Relaxed crystal structures

SnNBr (Pmmn), relaxed in r2SCAN+rVV10:
{"group": "Pmmn", "origin": 2, "cell": {"a": 4.126, "b": 3.558, "c": 8.624}, "sites": [["Sn", "2b", 0.25, 0.75, 0.1034], ["N", "2a", 0.25, 0.25, 0.9523], ["Br", "2a", 0.25, 0.25, 0.3417]]}

SnPBr (P3m1), relaxed in r2SCAN+rVV10:
{"group": "P3m1", "cell": {"a": 3.945, "c": 6.638}, "sites": [["Sn", "1a", 0, 0, 0], ["P", "1b", "1/3", "2/3", 0.8351], ["Br", "1a", 0, 0, 0.3748]]}

SnAsBr (P3m1), relaxed in r2SCAN+rVV10:
{"group": "P3m1", "cell": {"a": 4.068, "c": 6.645}, "sites": [["Sn", "1a", 0, 0, 0], ["As", "1b", "1/3", "2/3", 0.8237], ["Br", "1a", 0, 0, 0.3762]]}

SnAsI (P3m1), relaxed in r2SCAN+rVV10:
{"group": "P3m1", "cell": {"a": 4.111, "c": 6.997}, "sites": [["Sn", "1a", 0, 0, 0], ["As", "1b", "1/3", "2/3", 0.8328], ["I", "1a", 0, 0, 0.3861]]}

SnSbBr (P3m1), relaxed in r2SCAN+rVV10:
{"group": "P3m1", "cell": {"a": 4.361, "c": 6.728}, "sites": [["Sn", "1a", 0, 0, 0], ["Sb", "1b", "1/3", "2/3", 0.8089], ["Br", "1a", 0, 0, 0.3753]]}

SnAsBr (P21/m), relaxed in r2SCAN+rVV10:
{"group": "P2_1/m", "cell": {"a": 4.856, "b": 3.704, "c": 9.196, "beta": 87.18}, "sites": [["As", "2e", 0.1525, 0.25, 0.0332], ["Sn", "2e", 0.04, 0.25, 0.3306], ["Br", "2e", 0.5054, 0.75, 0.3209]]}

SnSeS (P2/m), relaxed in r2SCAN+rVV10:
{"group": "P2/m", "cell": {"a": 6.474, "b": 3.746, "c": 6.125, "beta": 89.26}, "sites": [["Sn", "1a", 0, 0, 0], ["Sn", "1e", 0.5, 0.5, 0], ["S", "2m", 0.33, 0, 0.2346], ["Se", "2n", 0.8303, 0.5, 0.262]]}

SnAsBr (P-3m1), relaxed in r2SCAN+rVV10:
{"group": "P-3m1", "cell": {"a": 4.068, "c": 13.267}, "sites": [["As", "2d", "1/3", "2/3", 0.1159], ["Sn", "2d", "2/3", "1/3", 0.2045], ["Br", "2d", "2/3", "1/3", 0.391]]}

SnAsBr (P-3m1), relaxed in optB88-vdW:
{"group": "P-3m1", "cell": {"a": 4.125, "c": 13.292}, "sites": [["As", "2d", "1/3", "2/3", 0.1137], ["Sn", "2d", "2/3", "1/3", 0.2038], ["Br", "2d", "2/3", "1/3", 0.3926]]}

SnAsBr (P3m1), relaxed in r2SCAN+rVV10:
{"group": "P3m1", "cell": {"a": 3.986, "c": 6.203}, "sites": [["Sn", "1a", 0, 0, 0], ["As", "1b", "1/3", "2/3", 0.8001], ["Br", "1c", "2/3", "1/3", 0.3231]]}
